Relaxed structures: Cmcm YGe3(010) on F-43m BeSe(110)

6 cells of YGe3(010) on 5 of BeSe(110), with [10-2] along [1-11]; the film is strained by +2.8% and −2.0% in the plane and −0.1% along its normal. The learned potential PET-MAD placed the film on the substrate, for up to three pairs of terminations. DFT then relaxed up to 6 Å on each side of the interface, with the rest of the substrate held and the rest of the film rigid, and the same atoms of each slab alone.

The interface (50 Be, 72 Ge, 50 Se and 24 Y atoms), relaxed in r2SCAN+rVV10:
196
Lattice="-7.291 5.1555 0 -3.6455 -10.311 0 0 0 51.2" pbc="T T F"
Se -3.643 -9.103 6.77
Se -7.289 -3.948 6.77
Se -3.643 -3.948 6.77
Se -7.289 1.208 6.77
Se -3.643 1.208 6.77
Be -5.466 -8.102 7.318
Be -9.112 -2.946 7.318
Be -5.466 -2.946 7.318
Be -1.821 -2.946 7.318
Be -5.466 2.209 7.318
Be -3.643 -10.3 8.648
Be -7.288 -5.144 8.648
Be -3.643 -5.144 8.648
Be -7.288 0.011 8.648
Be -3.643 0.011 8.648
Se -9.112 -6.44 8.71
Se -5.467 -6.44 8.71
Se -9.112 -1.284 8.71
Se -5.467 -1.284 8.71
Se -1.821 -1.284 8.71
Se -3.645 -9.031 10.517
Be -5.467 -7.738 10.539
Se -7.29 -3.875 10.517
Se -3.645 -3.875 10.517
Be -9.112 -2.582 10.539
Be -5.467 -2.582 10.539
Be -1.821 -2.582 10.539
Se -7.29 1.28 10.517
Se -3.645 1.28 10.517
Be -5.467 2.573 10.539
Se -5.468 -6.444 12.338
Be -7.291 -5.155 12.338
Be -3.646 -5.156 12.338
Se -9.114 -1.289 12.338
Se -5.468 -1.289 12.338
Se -1.823 -1.289 12.338
Be -7.291 0 12.338
Be -3.646 0 12.338
Be 0 0 12.338
Se -5.468 3.867 12.338
Se -3.646 -9.022 14.161
Be -5.468 -7.733 14.161
Se -7.291 -3.867 14.161
Se -3.646 -3.867 14.161
Be -9.114 -2.578 14.161
Be -5.468 -2.578 14.161
Be -1.823 -2.578 14.161
Se -7.291 1.289 14.161
Se -3.646 1.289 14.161
Be -5.468 2.578 14.161
Se -5.468 -6.444 15.984
Be -7.291 -5.155 15.984
Be -3.646 -5.156 15.984
Se -9.114 -1.289 15.984
Se -5.468 -1.289 15.984
Se -1.823 -1.289 15.984
Be -7.291 0 15.984
Be -3.646 0 15.984
Be 0 0 15.984
Se -5.468 3.867 15.984
Se -3.646 -9.022 17.807
Be -5.468 -7.733 17.807
Se -7.291 -3.867 17.807
Se -3.646 -3.867 17.807
Be -9.114 -2.578 17.807
Be -5.468 -2.578 17.807
Be -1.823 -2.578 17.807
Se -7.291 1.289 17.807
Se -3.646 1.289 17.807
Be -5.468 2.578 17.807
Se -5.46 -6.431 19.617
Be -7.279 -5.167 19.584
Be -3.635 -5.129 19.65
Se -9.102 -1.273 19.594
Se -5.457 -1.289 19.636
Se -1.825 -1.306 19.641
Be -7.274 0.005 19.636
Be -3.642 0.006 19.642
Be -0.017 -0.018 19.593
Se -5.469 3.861 19.638
Se -3.677 -8.959 21.372
Be -5.545 -7.7 21.443
Se -7.252 -3.845 21.397
Be -9.107 -2.609 21.353
Se -3.619 -3.885 21.51
Be -5.38 -2.559 21.47
Be -1.811 -2.584 21.49
Se -7.271 1.277 21.506
Se -3.642 1.273 21.476
Be -5.445 2.535 21.453
Be -7.288 -5.541 22.677
Be -7.291 4.967 22.828
Se -9.112 -1.374 23.125
Be -7.262 -0.278 23.078
Se -5.34 -1.323 23.342
Se -1.781 -1.271 23.334
Se -5.501 3.89 23.331
Se -5.515 -6.511 23.359
Be -3.599 -5.169 23.404
Be -3.597 0.121 23.446
Y -5.715 -8.444 25.735
Y -3.833 -3.297 25.799
Y -7.428 3.545 25.8
Y -7.442 -5.078 25.852
Y -9.321 -1.511 25.885
Y -5.548 0.092 25.853
Ge -10.217 -4.149 26.469
Ge -8.318 0.996 26.517
Ge -6.57 -2.484 26.609
Ge -2.872 -0.723 26.604
Ge -4.709 2.685 26.625
Ge -4.739 -5.863 26.664
Ge -3.838 -7.644 28.213
Ge -9.296 -5.858 28.178
Ge -1.971 -2.469 28.221
Ge -7.445 -0.719 28.21
Ge -3.792 0.976 28.24
Ge -5.654 -4.166 28.281
Y -6.557 -6.755 29.191
Y -2.899 -5.036 29.163
Y -8.382 -3.307 29.173
Y -4.712 -1.599 29.18
Y -1.073 0.117 29.161
Y -6.543 1.846 29.168
Ge -4.724 -5.891 31.403
Ge -10.193 -4.172 31.403
Ge -6.547 -2.454 31.403
Ge -2.902 -0.735 31.403
Ge -8.37 0.983 31.403
Ge -4.724 2.702 31.403
Ge -5.635 -8.471 31.454
Ge -7.458 -5.034 31.454
Ge -3.813 -3.315 31.454
Ge -9.281 -1.597 31.454
Ge -5.635 0.122 31.454
Ge -7.458 3.559 31.454
Ge -5.636 -8.471 33.923
Ge -4.723 -5.895 33.874
Ge -7.459 -5.034 33.923
Ge -10.192 -4.176 33.874
Ge -3.813 -3.316 33.923
Ge -6.546 -2.458 33.874
Ge -9.281 -1.597 33.923
Ge -2.901 -0.739 33.874
Ge -5.636 0.121 33.923
Ge -8.369 0.979 33.874
Ge -4.723 2.698 33.874
Ge -7.459 3.558 33.923
Y -3.812 -7.613 36.161
Y -9.281 -5.894 36.161
Y -5.635 -4.176 36.161
Y -1.99 -2.457 36.161
Y -7.458 -0.739 36.161
Y -3.812 0.98 36.161
Ge -6.546 -6.753 37.123
Ge -2.901 -5.034 37.123
Ge -8.369 -3.316 37.123
Ge -4.723 -1.597 37.123
Ge -1.078 0.121 37.123
Ge -6.546 1.84 37.123
Ge -5.636 -8.468 38.717
Ge -7.459 -5.031 38.717
Ge -3.813 -3.312 38.717
Ge -9.281 -1.594 38.717
Ge -5.636 0.125 38.717
Ge -7.459 3.562 38.717
Y -4.725 -5.892 39.68
Y -10.193 -4.173 39.68
Y -6.547 -2.455 39.68
Y -2.902 -0.736 39.68
Y -8.37 0.982 39.68
Y -4.725 2.701 39.68
Ge -6.56 -6.739 41.935
Ge -2.915 -5.02 41.935
Ge -8.383 -3.302 41.935
Ge -4.737 -1.583 41.935
Ge -1.092 0.135 41.935
Ge -6.56 1.853 41.935
Ge -3.798 -7.607 41.987
Ge -9.266 -5.888 41.987
Ge -5.62 -4.17 41.987
Ge -1.975 -2.451 41.987
Ge -7.443 -0.733 41.987
Ge -3.798 0.986 41.987
Ge -6.545 -6.748 44.437
Ge -2.899 -5.03 44.437
Ge -8.367 -3.311 44.437
Ge -4.722 -1.593 44.437
Ge -1.076 0.126 44.437
Ge -6.545 1.844 44.437
Ge -3.817 -7.606 44.472
Ge -9.285 -5.888 44.472
Ge -5.639 -4.169 44.472
Ge -1.994 -2.451 44.472
Ge -7.462 -0.732 44.472
Ge -3.817 0.986 44.472

The strained slab of Cmcm YGe3(010) alone (72 Ge and 24 Y atoms), relaxed in r2SCAN+rVV10:
96
Lattice="-7.291 5.1555 0 -3.6455 -10.311 0 0 0 32" pbc="T T F"
Y -5.603 -8.45 6.721
Y -7.426 -5.012 6.722
Y -3.78 -3.294 6.722
Y -9.248 -1.576 6.722
Y -5.603 0.143 6.721
Y -7.426 3.58 6.721
Ge -4.692 -5.872 7.303
Ge -10.16 -4.153 7.303
Ge -6.514 -2.435 7.304
Ge -2.869 -0.716 7.303
Ge -8.337 1.002 7.303
Ge -4.692 2.721 7.303
Ge -3.78 -7.59 8.999
Ge -9.249 -5.872 8.998
Ge -5.603 -4.154 8.999
Ge -1.957 -2.435 8.999
Ge -7.426 -0.716 8.999
Ge -3.78 1.002 8.998
Y -6.514 -6.732 9.959
Y -2.869 -5.013 9.959
Y -8.337 -3.295 9.959
Y -4.692 -1.576 9.959
Y -1.046 0.142 9.959
Y -6.514 1.861 9.959
Ge -5.604 -8.451 12.223
Ge -4.693 -5.871 12.172
Ge -7.427 -5.014 12.223
Ge -10.161 -4.153 12.172
Ge -3.781 -3.296 12.223
Ge -6.516 -2.434 12.172
Ge -9.249 -1.577 12.223
Ge -2.87 -0.716 12.172
Ge -5.604 0.142 12.223
Ge -8.338 1.003 12.172
Ge -4.693 2.721 12.172
Ge -7.427 3.579 12.223
Ge -4.692 -5.875 14.643
Ge -10.16 -4.157 14.643
Ge -6.515 -2.438 14.643
Ge -2.869 -0.72 14.643
Ge -8.337 0.999 14.643
Ge -4.692 2.717 14.643
Ge -5.605 -8.452 14.693
Ge -7.427 -5.015 14.693
Ge -3.782 -3.296 14.693
Ge -9.25 -1.578 14.693
Ge -5.605 0.141 14.693
Ge -7.427 3.578 14.693
Y -3.781 -7.593 16.931
Y -9.249 -5.875 16.931
Y -5.604 -4.156 16.931
Y -1.958 -2.438 16.931
Y -7.426 -0.719 16.931
Y -3.781 0.999 16.931
Ge -6.515 -6.733 17.892
Ge -2.869 -5.014 17.892
Ge -8.338 -3.296 17.892
Ge -4.692 -1.578 17.892
Ge -1.047 0.141 17.892
Ge -6.515 1.86 17.892
Ge -5.604 -8.448 19.487
Ge -7.427 -5.011 19.487
Ge -3.782 -3.293 19.487
Ge -9.25 -1.574 19.487
Ge -5.604 0.144 19.487
Ge -7.427 3.581 19.487
Y -4.693 -5.872 20.45
Y -10.162 -4.154 20.45
Y -6.516 -2.435 20.45
Y -2.87 -0.717 20.45
Y -8.339 1.002 20.45
Y -4.693 2.72 20.45
Ge -6.529 -6.719 22.705
Ge -2.883 -5.001 22.705
Ge -8.351 -3.282 22.705
Ge -4.706 -1.564 22.705
Ge -1.06 0.155 22.705
Ge -6.529 1.873 22.705
Ge -3.766 -7.587 22.757
Ge -9.234 -5.869 22.757
Ge -5.589 -4.15 22.757
Ge -1.943 -2.432 22.757
Ge -7.412 -0.713 22.757
Ge -3.766 1.005 22.757
Ge -3.785 -7.587 25.242
Ge -6.513 -6.729 25.206
Ge -9.254 -5.868 25.242
Ge -2.868 -5.01 25.206
Ge -5.608 -4.15 25.242
Ge -8.336 -3.292 25.206
Ge -1.963 -2.431 25.242
Ge -4.69 -1.573 25.206
Ge -7.431 -0.713 25.242
Ge -1.045 0.145 25.206
Ge -3.785 1.006 25.242
Ge -6.513 1.864 25.206

The interface (50 Be, 72 Ge, 50 Se and 24 Y atoms), relaxed in r2SCAN+rVV10:
196
Lattice="-7.291 5.1555 0 -3.6455 -10.311 0 0 0 51.2" pbc="T T F"
Se -3.643 -9.103 6.825
Se -7.289 -3.948 6.825
Se -3.643 -3.948 6.825
Se -7.289 1.208 6.825
Se -3.643 1.208 6.825
Be -5.466 -8.102 7.373
Be -9.112 -2.946 7.373
Be -5.466 -2.946 7.373
Be -1.821 -2.946 7.373
Be -5.466 2.209 7.373
Be -3.643 -10.3 8.703
Be -7.288 -5.144 8.703
Be -3.643 -5.144 8.703
Be -7.288 0.011 8.703
Be -3.643 0.011 8.703
Se -9.112 -6.44 8.765
Se -5.467 -6.44 8.765
Se -9.112 -1.284 8.765
Se -5.467 -1.284 8.765
Se -1.821 -1.284 8.765
Se -3.645 -9.031 10.572
Be -5.467 -7.738 10.594
Se -7.29 -3.875 10.572
Se -3.645 -3.875 10.572
Be -9.112 -2.582 10.594
Be -5.467 -2.582 10.594
Be -1.821 -2.582 10.594
Se -7.29 1.28 10.572
Se -3.645 1.28 10.572
Be -5.467 2.573 10.594
Se -5.468 -6.444 12.394
Be -7.291 -5.155 12.394
Be -3.646 -5.156 12.394
Se -9.114 -1.289 12.394
Se -5.468 -1.289 12.394
Se -1.823 -1.289 12.394
Be -7.291 0 12.394
Be -3.646 0 12.394
Be 0 0 12.394
Se -5.468 3.867 12.394
Se -3.646 -9.022 14.216
Be -5.468 -7.733 14.216
Se -7.291 -3.867 14.216
Se -3.646 -3.867 14.216
Be -9.114 -2.578 14.216
Be -5.468 -2.578 14.216
Be -1.823 -2.578 14.216
Se -7.291 1.289 14.216
Se -3.646 1.289 14.216
Be -5.468 2.578 14.216
Se -5.468 -6.444 16.039
Be -7.291 -5.155 16.039
Be -3.646 -5.156 16.039
Se -9.114 -1.289 16.039
Se -5.468 -1.289 16.039
Se -1.823 -1.289 16.039
Be -7.291 0 16.039
Be -3.646 0 16.039
Be 0 0 16.039
Se -5.468 3.867 16.039
Se -3.646 -9.022 17.862
Be -5.468 -7.733 17.862
Se -7.291 -3.867 17.862
Se -3.646 -3.867 17.862
Be -9.114 -2.578 17.862
Be -5.468 -2.578 17.862
Be -1.823 -2.578 17.862
Se -7.291 1.289 17.862
Se -3.646 1.289 17.862
Be -5.468 2.578 17.862
Se -9.111 -6.438 19.651
Se -5.458 -6.443 19.683
Be -7.275 -5.144 19.698
Be -3.65 -5.141 19.687
Se -9.126 -1.3 19.7
Se -5.482 -1.282 19.682
Se -1.819 -1.293 19.68
Be -7.31 -0.01 19.684
Be -3.648 -0.021 19.659
Be -7.289 5.145 19.674
Se -3.637 1.295 21.437
Be -5.487 2.462 21.36
Se -3.624 -9.063 21.513
Be -5.435 -7.761 21.484
Se -7.259 -3.857 21.537
Se -3.676 -3.803 21.483
Be -9.113 -2.654 21.491
Be -1.839 -2.587 21.499
Se -7.338 1.267 21.514
Be -5.489 -2.471 21.582
Se -5.421 3.742 23.096
Be -3.652 -5.09 23.246
Se -1.843 -1.127 23.245
Be -3.744 0.05 23.238
Se -5.4 -6.467 23.279
Be -7.27 -5.263 23.258
Se -9.149 -1.29 23.267
Be -10.794 -5.167 23.364
Se -5.498 -1.256 23.437
Be -7.316 0.003 23.369
Ge -3.285 -4.051 25.279
Ge -7.678 -4.832 25.447
Ge -7.96 1.003 25.438
Ge -3.357 1.012 25.433
Ge -10.409 -4.364 25.504
Ge -4.904 3.065 25.501
Ge -4.995 -7.729 25.56
Ge -2.469 -1.649 25.617
Ge -9.654 -1.863 25.663
Ge -7.301 3.305 26.181
Ge -5.517 -4.343 26.531
Ge -7.058 -1.056 26.5
Y -6.565 -6.9 27.925
Y -8.386 -3.496 27.939
Y -4.583 -1.807 27.894
Y -2.781 -5.229 27.981
Y -1.084 -0.006 27.988
Y -6.445 1.565 28.138
Ge -3.805 -7.768 28.885
Ge -9.237 -6.078 28.91
Ge -1.917 -2.632 28.893
Ge -3.761 0.784 28.925
Ge -5.579 -4.364 28.993
Ge -7.437 -0.971 29.015
Ge -4.669 -6.079 30.522
Ge -10.137 -4.36 30.522
Ge -6.492 -2.641 30.522
Ge -2.846 -0.923 30.522
Ge -8.315 0.796 30.522
Ge -4.669 2.514 30.522
Y -5.581 -8.658 31.485
Y -7.403 -5.221 31.485
Y -3.758 -3.502 31.485
Y -9.226 -1.784 31.485
Y -5.581 -0.065 31.485
Y -7.403 3.372 31.485
Ge -3.757 -7.798 33.722
Ge -9.226 -6.079 33.722
Ge -5.58 -4.361 33.722
Ge -1.935 -2.642 33.722
Ge -7.403 -0.924 33.722
Ge -3.757 0.795 33.722
Ge -6.491 -6.94 33.773
Ge -2.846 -5.222 33.773
Ge -8.314 -3.503 33.773
Ge -4.669 -1.785 33.773
Ge -1.023 -0.066 33.773
Ge -6.491 1.652 33.773
Ge -3.756 -7.802 36.193
Ge -6.492 -6.941 36.243
Ge -9.225 -6.083 36.193
Ge -2.847 -5.223 36.243
Ge -5.579 -4.365 36.193
Ge -8.315 -3.504 36.243
Ge -1.934 -2.646 36.193
Ge -4.669 -1.786 36.243
Ge -7.402 -0.928 36.193
Ge -1.024 -0.067 36.243
Ge -3.756 0.791 36.193
Ge -6.492 1.651 36.243
Y -4.668 -6.083 38.481
Y -10.137 -4.364 38.481
Y -6.491 -2.646 38.481
Y -2.846 -0.927 38.481
Y -8.314 0.791 38.481
Y -4.668 2.51 38.481
Ge -5.579 -8.659 39.443
Ge -7.402 -5.222 39.443
Ge -3.757 -3.504 39.443
Ge -9.225 -1.785 39.443
Ge -5.579 -0.067 39.443
Ge -7.402 3.37 39.443
Ge -6.49 -6.939 41.049
Ge -2.844 -5.221 41.049
Ge -8.313 -3.502 41.049
Ge -4.667 -1.784 41.049
Ge -1.022 -0.065 41.049
Ge -6.49 1.653 41.049
Y -3.756 -7.801 41.923
Y -9.224 -6.082 41.923
Y -5.579 -4.364 41.923
Y -1.933 -2.645 41.923
Y -7.401 -0.926 41.923
Y -3.756 0.792 41.923
Ge -5.581 -8.66 44.363
Ge -4.659 -6.078 44.386
Ge -7.403 -5.223 44.363
Ge -10.128 -4.359 44.386
Ge -3.758 -3.504 44.363
Ge -6.482 -2.641 44.386
Ge -9.226 -1.786 44.363
Ge -2.837 -0.922 44.386
Ge -5.581 -0.067 44.363
Ge -8.305 0.796 44.386
Ge -4.659 2.515 44.386
Ge -7.403 3.37 44.363

The strained slab of Cmcm YGe3(010) alone (72 Ge and 24 Y atoms), relaxed in r2SCAN+rVV10:
96
Lattice="-7.291 5.1555 0 -3.6455 -10.311 0 0 0 33.6" pbc="T T F"
Ge -7.628 -7.429 7.2
Ge -5.235 -6.342 7.167
Ge -9.5 -4.063 7.182
Ge -7.113 -2.978 7.225
Ge -2.623 -0.8 7.17
Ge -8.9 0.433 7.249
Ge -9.377 -6.191 8.444
Ge -3.797 -7.85 8.516
Ge -5.373 -4.239 8.451
Ge -1.846 -2.645 8.517
Ge -7.202 -0.831 8.463
Ge -3.847 0.776 8.517
Y -4.672 -1.786 9.92
Y -6.507 1.657 9.924
Y -6.48 -6.934 10.041
Y -2.874 -5.235 9.995
Y -8.316 -3.503 10.048
Y -1.006 -0.08 9.951
Ge -3.758 -7.806 11.028
Ge -9.205 -6.084 11.014
Ge -5.617 -4.364 11.019
Ge -1.965 -2.652 11.021
Ge -7.445 -0.93 11.016
Ge -3.729 0.796 11.025
Ge -4.668 -6.08 12.566
Ge -10.136 -4.361 12.566
Ge -6.491 -2.643 12.566
Ge -2.845 -0.924 12.566
Ge -8.314 0.794 12.566
Ge -4.668 2.513 12.566
Y -5.58 -8.659 13.529
Y -7.402 -5.222 13.529
Y -3.757 -3.504 13.529
Y -9.225 -1.785 13.529
Y -5.58 -0.067 13.529
Y -7.402 3.37 13.529
Ge -3.757 -7.799 15.766
Ge -6.49 -6.942 15.817
Ge -9.225 -6.081 15.766
Ge -2.845 -5.223 15.817
Ge -5.579 -4.362 15.766
Ge -8.313 -3.505 15.817
Ge -1.934 -2.644 15.766
Ge -4.668 -1.786 15.817
Ge -7.402 -0.925 15.766
Ge -1.022 -0.068 15.817
Ge -3.756 0.793 15.766
Ge -6.49 1.651 15.817
Ge -3.755 -7.803 18.237
Ge -9.224 -6.085 18.237
Ge -5.578 -4.366 18.237
Ge -1.933 -2.648 18.237
Ge -7.401 -0.929 18.237
Ge -3.755 0.789 18.237
Ge -6.491 -6.943 18.286
Ge -2.845 -5.224 18.286
Ge -8.314 -3.506 18.286
Ge -4.668 -1.787 18.286
Ge -1.023 -0.069 18.286
Ge -6.491 1.65 18.286
Y -4.667 -6.084 20.524
Y -10.136 -4.366 20.524
Y -6.49 -2.647 20.524
Y -2.845 -0.929 20.524
Y -8.313 0.79 20.524
Y -4.667 2.508 20.524
Ge -5.578 -8.661 21.486
Ge -7.401 -5.224 21.486
Ge -3.756 -3.505 21.486
Ge -9.224 -1.787 21.486
Ge -5.578 -0.068 21.486
Ge -7.401 3.369 21.486
Ge -6.489 -6.941 23.092
Ge -2.843 -5.222 23.092
Ge -8.312 -3.504 23.092
Ge -4.666 -1.785 23.092
Ge -1.021 -0.067 23.092
Ge -6.489 1.652 23.092
Y -3.755 -7.802 23.966
Y -9.223 -6.083 23.966
Y -5.577 -4.365 23.966
Y -1.932 -2.647 23.966
Y -7.4 -0.928 23.966
Y -3.755 0.79 23.966
Ge -5.58 -8.661 26.406
Ge -4.658 -6.079 26.43
Ge -7.402 -5.224 26.406
Ge -10.127 -4.361 26.43
Ge -3.757 -3.506 26.406
Ge -6.481 -2.642 26.43
Ge -9.225 -1.787 26.406
Ge -2.836 -0.924 26.43
Ge -5.58 -0.069 26.406
Ge -8.304 0.795 26.43
Ge -4.658 2.513 26.43
Ge -7.402 3.368 26.406

The strained slab of Cmcm YGe3(010) alone (72 Ge and 24 Y atoms), relaxed in r2SCAN+rVV10:
96
Lattice="-7.291 5.1555 0 -3.6455 -10.311 0 0 0 32" pbc="T T F"
Ge -4.002 -9.506 6.737
Ge -5.824 -6.07 6.739
Ge -2.184 -4.349 6.738
Ge -7.647 -2.633 6.739
Ge -4.007 -0.912 6.737
Ge -5.828 2.525 6.737
Ge -3.102 -6.925 6.82
Ge -8.569 -5.207 6.821
Ge -4.922 -3.489 6.819
Ge -1.272 -1.772 6.819
Ge -6.742 -0.053 6.818
Ge -3.098 1.666 6.82
Ge -4.006 -9.505 9.21
Ge -5.829 -6.068 9.212
Ge -2.181 -4.349 9.211
Ge -7.652 -2.631 9.211
Ge -4.003 -0.912 9.209
Ge -5.826 2.526 9.209
Ge -3.078 -6.932 9.297
Ge -8.546 -5.213 9.299
Ge -4.902 -3.494 9.296
Ge -1.258 -1.775 9.296
Ge -6.727 -0.056 9.295
Ge -3.079 1.661 9.297
Y -4.909 -7.78 11.547
Y -6.732 -4.343 11.547
Y -3.086 -2.625 11.547
Y -8.554 -0.906 11.547
Y -4.909 0.812 11.547
Y -6.732 4.249 11.547
Ge -7.643 -6.92 12.509
Ge -3.997 -5.201 12.509
Ge -9.465 -3.483 12.509
Ge -5.82 -1.764 12.509
Ge -2.174 -0.046 12.509
Ge -7.643 1.673 12.509
Ge -3.087 -6.917 14.103
Ge -8.555 -5.198 14.103
Ge -4.91 -3.48 14.103
Ge -1.264 -1.761 14.103
Ge -6.732 -0.043 14.103
Ge -3.087 1.676 14.103
Y -3.998 -9.496 15.066
Y -5.821 -6.059 15.066
Y -2.176 -4.341 15.066
Y -7.644 -2.622 15.066
Y -3.998 -0.904 15.066
Y -5.821 2.533 15.066
Ge -7.644 -6.917 17.303
Ge -3.998 -5.199 17.303
Ge -9.466 -3.481 17.303
Ge -5.821 -1.762 17.303
Ge -2.175 -0.043 17.303
Ge -7.644 1.675 17.303
Ge -4.909 -7.779 17.354
Ge -6.732 -4.342 17.354
Ge -3.086 -2.623 17.354
Ge -8.555 -0.905 17.354
Ge -4.909 0.814 17.354
Ge -6.732 4.251 17.354
Ge -4.91 -7.779 19.824
Ge -7.642 -6.921 19.774
Ge -3.997 -5.203 19.774
Ge -6.732 -4.342 19.824
Ge -9.465 -3.484 19.774
Ge -3.087 -2.624 19.824
Ge -5.82 -1.766 19.774
Ge -8.555 -0.905 19.824
Ge -2.174 -0.048 19.774
Ge -4.91 0.813 19.824
Ge -7.642 1.671 19.774
Ge -6.732 4.25 19.824
Y -3.085 -6.921 22.032
Y -8.553 -5.202 22.032
Y -4.908 -3.484 22.032
Y -1.262 -1.765 22.032
Y -6.731 -0.047 22.032
Y -3.085 1.672 22.032
Ge -3.995 -9.497 23.016
Ge -5.818 -6.06 23.016
Ge -2.172 -4.342 23.016
Ge -7.64 -2.623 23.016
Ge -3.995 -0.905 23.016
Ge -5.818 2.532 23.016
Ge -4.906 -7.778 24.73
Ge -6.729 -4.341 24.73
Ge -3.084 -2.623 24.73
Ge -8.552 -0.904 24.73
Ge -4.906 0.814 24.73
Ge -6.729 4.251 24.73
Y -7.64 -6.917 25.237
Y -3.995 -5.199 25.237
Y -9.463 -3.48 25.237
Y -5.817 -1.762 25.237
Y -2.172 -0.043 25.237
Y -7.64 1.675 25.237
